Relaxed surfaces of TiGe2 (Fddd)

Miller indices refer to the conventional cell with roughly a = 8.6 Å, b = 5.0 Å, c = 8.8 Å. A slab's termination, or an adsorbate's site, needn't be the most stable one. Unless it was free, the lattice is the bulk crystal's, which may come from another functional.

A (311) slab (16 Ge and 8 Ti atoms), relaxed in RPBE:
24
Lattice="5.1249 0 0 -1.2911 7.9595 0 0 0 22.6475" pbc="T T F"
Ge 3.848 4.73 7.247
Ge 2.481 2.155 7.376
Ti 0.032 7.429 7.601
Ge 2.586 7.928 7.652
Ge 1.259 5.118 7.974
Ti -0.037 2.491 8.09
Ge 3.794 6.341 9.701
Ge 1.357 1.066 9.809
Ti 2.565 3.676 9.788
Ge 3.89 1.431 10.414
Ge -0.006 4.127 10.37
Ti 1.263 6.731 10.356
Ge 2.506 5.329 12.234
Ti 0.008 0.028 12.291
Ge 1.277 2.632 12.277
Ge -0.085 5.694 12.838
Ge 2.602 0.418 12.946
Ti 3.831 3.083 12.859
Ti 1.308 4.268 14.557
Ge 0.012 1.641 14.674
Ge 2.519 6.79 14.996
Ti -0.052 7.289 15.047
Ge 3.915 4.605 15.271
Ge 2.548 2.029 15.401

A (311) slab with H added as an adsorbate (32 Ge, 1 H and 16 Ti atoms), relaxed in RPBE with the first 24 atoms held:
49
Lattice="3.8338 7.9595 0 -6.4161 7.9595 0 0 0 22.6475" pbc="T T F"
Ge -1.277 4.73 5.997
Ge -2.568 12.689 5.997
Ge -3.935 10.114 6.126
Ge 1.19 10.114 6.126
Ti -5.093 7.429 6.351
Ti 0.032 7.429 6.351
Ge -2.539 7.928 6.402
Ge 2.586 7.928 6.402
Ge -3.866 5.118 6.724
Ge 1.259 5.118 6.724
Ti -0.037 2.491 6.84
Ti -1.328 10.45 6.84
Ti -2.56 3.676 8.538
Ge -1.331 6.341 8.451
Ti -3.851 11.635 8.538
Ge -2.622 14.301 8.451
Ge -5.059 9.025 8.559
Ge 0.065 9.025 8.559
Ge -0.006 4.127 9.12
Ti -3.862 6.731 9.106
Ti 1.263 6.731 9.106
Ge -1.297 12.086 9.12
Ge -2.526 9.39 9.164
Ge 2.599 9.39 9.164
Ge -2.613 5.321 10.989
Ge 2.514 5.32 10.993
Ti -6.384 8.013 11.013
Ti -1.271 7.967 11.045
Ge -0.022 10.601 11.028
Ge -5.125 10.634 11.054
Ti -1.303 3.054 11.552
Ge -0.08 5.668 11.578
Ge 1.297 8.374 11.611
Ti -2.558 11.042 11.643
Ge -1.369 13.678 11.591
Ge -3.798 8.407 11.694
Ti -0.022 12.212 13.292
Ge 0.018 1.694 13.434
Ge -1.232 9.56 13.448
Ti 1.263 4.417 13.463
Ge 2.623 6.926 13.458
Ge -2.583 6.774 13.655
Ti 0.02 7.156 13.842
Ti -5.133 7.346 13.806
Ge -1.321 4.481 14.022
Ge -3.855 10.042 14.141
Ge -2.497 12.62 14.061
Ge 1.285 9.974 14.186
H 0.914 5.768 14.774

A (311) slab with H added as an adsorbate (32 Ge, 1 H and 16 Ti atoms), relaxed in RPBE with the first 24 atoms held:
49
Lattice="3.8338 7.9595 0 -6.4161 7.9595 0 0 0 22.6475" pbc="T T F"
Ge -1.277 4.73 5.997
Ge -2.568 12.689 5.997
Ge -3.935 10.114 6.126
Ge 1.19 10.114 6.126
Ti -5.093 7.429 6.351
Ti 0.032 7.429 6.351
Ge -2.539 7.928 6.402
Ge 2.586 7.928 6.402
Ge -3.866 5.118 6.724
Ge 1.259 5.118 6.724
Ti -0.037 2.491 6.84
Ti -1.328 10.45 6.84
Ti -2.56 3.676 8.538
Ge -1.331 6.341 8.451
Ti -3.851 11.635 8.538
Ge -2.622 14.301 8.451
Ge -5.059 9.025 8.559
Ge 0.065 9.025 8.559
Ge -0.006 4.127 9.12
Ti -3.862 6.731 9.106
Ti 1.263 6.731 9.106
Ge -1.297 12.086 9.12
Ge -2.526 9.39 9.164
Ge 2.599 9.39 9.164
Ti -0.004 0.012 11.023
Ge -2.612 5.321 10.981
Ge 2.506 5.308 10.985
Ge -5.145 10.592 11.017
Ge -0.026 10.587 11.024
Ti -1.288 7.985 11.072
Ti -1.304 3.08 11.578
Ge -0.076 5.674 11.599
Ge -3.84 8.31 11.569
Ge -1.377 13.641 11.577
Ge 1.3 8.364 11.678
Ti -2.601 11.026 11.693
Ti 0.048 12.226 13.3
Ge -0.062 1.613 13.361
Ti 1.371 4.235 13.362
Ge -1.217 9.615 13.463
Ge -2.582 6.768 13.675
Ge 2.52 6.842 13.755
Ti -5.155 7.319 13.775
Ti -0.045 7.286 13.797
Ge -1.168 4.587 14.012
Ge -3.909 9.789 14.003
Ge -2.429 12.69 13.969
Ge 1.284 10.016 14.21
H -4.418 11.17 14.925

A (311) slab with H added as an adsorbate (32 Ge, 1 H and 16 Ti atoms), relaxed in RPBE with the first 24 atoms held:
49
Lattice="3.8338 7.9595 0 -6.4161 7.9595 0 0 0 22.6475" pbc="T T F"
Ge -1.277 4.73 5.997
Ge -2.568 12.689 5.997
Ge -3.935 10.114 6.126
Ge 1.19 10.114 6.126
Ti -5.093 7.429 6.351
Ti 0.032 7.429 6.351
Ge -2.539 7.928 6.402
Ge 2.586 7.928 6.402
Ge -3.866 5.118 6.724
Ge 1.259 5.118 6.724
Ti -0.037 2.491 6.84
Ti -1.328 10.45 6.84
Ti -2.56 3.676 8.538
Ge -1.331 6.341 8.451
Ti -3.851 11.635 8.538
Ge -2.622 14.301 8.451
Ge -5.059 9.025 8.559
Ge 0.065 9.025 8.559
Ge -0.006 4.127 9.12
Ti -3.862 6.731 9.106
Ti 1.263 6.731 9.106
Ge -1.297 12.086 9.12
Ge -2.526 9.39 9.164
Ge 2.599 9.39 9.164
Ge 1.269 2.636 11.02
Ge -2.611 5.324 10.978
Ge 2.509 5.319 10.977
Ti -6.4 7.977 11.012
Ge -0.018 10.595 11.005
Ti -1.274 8.016 11.092
Ge -0.092 5.677 11.571
Ge 1.317 8.32 11.611
Ti -2.579 11.047 11.618
Ge -1.374 13.665 11.572
Ti -1.312 3.073 11.712
Ge -3.822 8.393 11.697
Ti 1.311 4.268 13.314
Ti -0.017 12.259 13.276
Ge 0.04 1.593 13.392
Ge -1.302 9.633 13.501
Ge -2.624 6.835 13.745
Ge 2.501 6.844 13.716
Ti -5.183 7.276 13.798
Ti -0.066 7.295 13.753
Ge -1.178 4.715 13.995
Ge -2.521 12.589 14.01
Ge 1.209 9.927 14.083
Ge -3.872 10.007 14.175
H 1.518 10.115 15.616

A (311) slab with N added as an adsorbate (32 Ge, 1 N and 16 Ti atoms), relaxed in RPBE with the first 24 atoms held:
49
Lattice="3.8338 7.9595 0 -6.4161 7.9595 0 0 0 22.6475" pbc="T T F"
Ge -1.277 4.73 5.997
Ge -2.568 12.689 5.997
Ge -3.935 10.114 6.126
Ge 1.19 10.114 6.126
Ti -5.093 7.429 6.351
Ti 0.032 7.429 6.351
Ge -2.539 7.928 6.402
Ge 2.586 7.928 6.402
Ge -3.866 5.118 6.724
Ge 1.259 5.118 6.724
Ti -0.037 2.491 6.84
Ti -1.328 10.45 6.84
Ti -2.56 3.676 8.538
Ge -1.331 6.341 8.451
Ti -3.851 11.635 8.538
Ge -2.622 14.301 8.451
Ge -5.059 9.025 8.559
Ge 0.065 9.025 8.559
Ge -0.006 4.127 9.12
Ti -3.862 6.731 9.106
Ti 1.263 6.731 9.106
Ge -1.297 12.086 9.12
Ge -2.526 9.39 9.164
Ge 2.599 9.39 9.164
Ge -2.582 5.341 10.992
Ge 2.552 5.332 10.968
Ti -6.387 7.996 11.032
Ti -1.277 7.993 11.025
Ge 0 10.617 11.012
Ge 1.281 2.673 11.056
Ge -0.03 5.717 11.542
Ti -1.285 3.081 11.642
Ti -2.552 11.029 11.601
Ge -1.341 13.671 11.601
Ge -3.81 8.398 11.652
Ge 1.299 8.408 11.655
Ti 0.004 12.19 13.298
Ge 2.632 6.875 13.411
Ge -1.245 9.601 13.442
Ge -0.033 1.622 13.464
Ti 1.254 4.407 13.486
Ge -2.59 6.865 13.549
Ti -5.134 7.348 13.821
Ti 0.041 7.098 13.94
Ge -1.431 4.468 14.107
Ge -3.843 9.984 14.073
Ge -2.46 12.555 14.051
Ge 1.187 9.829 14.333
N 0.144 5.333 14.773

A (311) slab with N added as an adsorbate (32 Ge, 1 N and 16 Ti atoms), relaxed in RPBE with the first 24 atoms held:
49
Lattice="3.8338 7.9595 0 -6.4161 7.9595 0 0 0 22.6475" pbc="T T F"
Ge -1.277 4.73 5.997
Ge -2.568 12.689 5.997
Ge -3.935 10.114 6.126
Ge 1.19 10.114 6.126
Ti -5.093 7.429 6.351
Ti 0.032 7.429 6.351
Ge -2.539 7.928 6.402
Ge 2.586 7.928 6.402
Ge -3.866 5.118 6.724
Ge 1.259 5.118 6.724
Ti -0.037 2.491 6.84
Ti -1.328 10.45 6.84
Ti -2.56 3.676 8.538
Ge -1.331 6.341 8.451
Ti -3.851 11.635 8.538
Ge -2.622 14.301 8.451
Ge -5.059 9.025 8.559
Ge 0.065 9.025 8.559
Ge -0.006 4.127 9.12
Ti -3.862 6.731 9.106
Ti 1.263 6.731 9.106
Ge -1.297 12.086 9.12
Ge -2.526 9.39 9.164
Ge 2.599 9.39 9.164
Ti 0.027 0.058 11.036
Ge -2.612 5.336 10.997
Ge 2.504 5.343 11.012
Ti -1.271 7.986 11.011
Ge -5.132 10.62 11.039
Ge -0.022 10.575 11.002
Ti -1.316 3.05 11.545
Ge -0.086 5.671 11.588
Ti -2.575 11.036 11.563
Ge -1.374 13.682 11.596
Ge 1.319 8.338 11.666
Ge -3.779 8.401 11.737
Ti 0.021 12.187 13.251
Ge 0.032 1.703 13.433
Ge -1.272 9.665 13.407
Ti 1.274 4.398 13.504
Ge -2.568 6.686 13.701
Ge 2.691 6.957 13.793
Ti -5.085 7.343 13.815
Ti -0.007 7.25 13.828
Ge -2.43 12.518 13.977
Ge -1.325 4.298 14.11
Ge -3.874 9.944 14.186
Ge 1.233 9.9 14.213
N 1.179 6.025 14.604

A (311) slab (32 Ge and 16 Ti atoms), relaxed in RPBE with the first 24 atoms held:
48
Lattice="3.8338 7.9595 0 -6.4161 7.9595 0 0 0 22.6475" pbc="T T F"
Ge -1.277 4.73 5.997
Ge -2.568 12.689 5.997
Ge -3.935 10.114 6.126
Ge 1.19 10.114 6.126
Ti -5.093 7.429 6.351
Ti 0.032 7.429 6.351
Ge -2.539 7.928 6.402
Ge 2.586 7.928 6.402
Ge -3.866 5.118 6.724
Ge 1.259 5.118 6.724
Ti -0.037 2.491 6.84
Ti -1.328 10.45 6.84
Ti -2.56 3.676 8.538
Ge -1.331 6.341 8.451
Ti -3.851 11.635 8.538
Ge -2.622 14.301 8.451
Ge -5.059 9.025 8.559
Ge 0.065 9.025 8.559
Ge -0.006 4.127 9.12
Ti -3.862 6.731 9.106
Ti 1.263 6.731 9.106
Ge -1.297 12.086 9.12
Ge -2.526 9.39 9.164
Ge 2.599 9.39 9.164
Ti 0.013 0.033 11.044
Ge -2.615 5.332 10.986
Ge 2.507 5.334 10.991
Ti -1.277 7.996 11.044
Ge -5.135 10.6 11.025
Ge -0.008 10.598 11.021
Ti -1.289 3.085 11.608
Ge -0.082 5.699 11.58
Ti -2.579 11.045 11.595
Ge -1.371 13.65 11.576
Ge -3.812 8.383 11.686
Ge 1.316 8.386 11.689
Ti 1.3 4.28 13.311
Ti 0.016 12.235 13.315
Ge 0.031 1.651 13.42
Ge -1.277 9.608 13.413
Ge -2.607 6.802 13.721
Ge 2.517 6.794 13.734
Ti -5.182 7.282 13.784
Ti -0.051 7.289 13.79
Ge -1.212 4.608 14.026
Ge -2.506 12.56 14.015
Ge -3.849 10.01 14.149
Ge 1.258 9.986 14.135
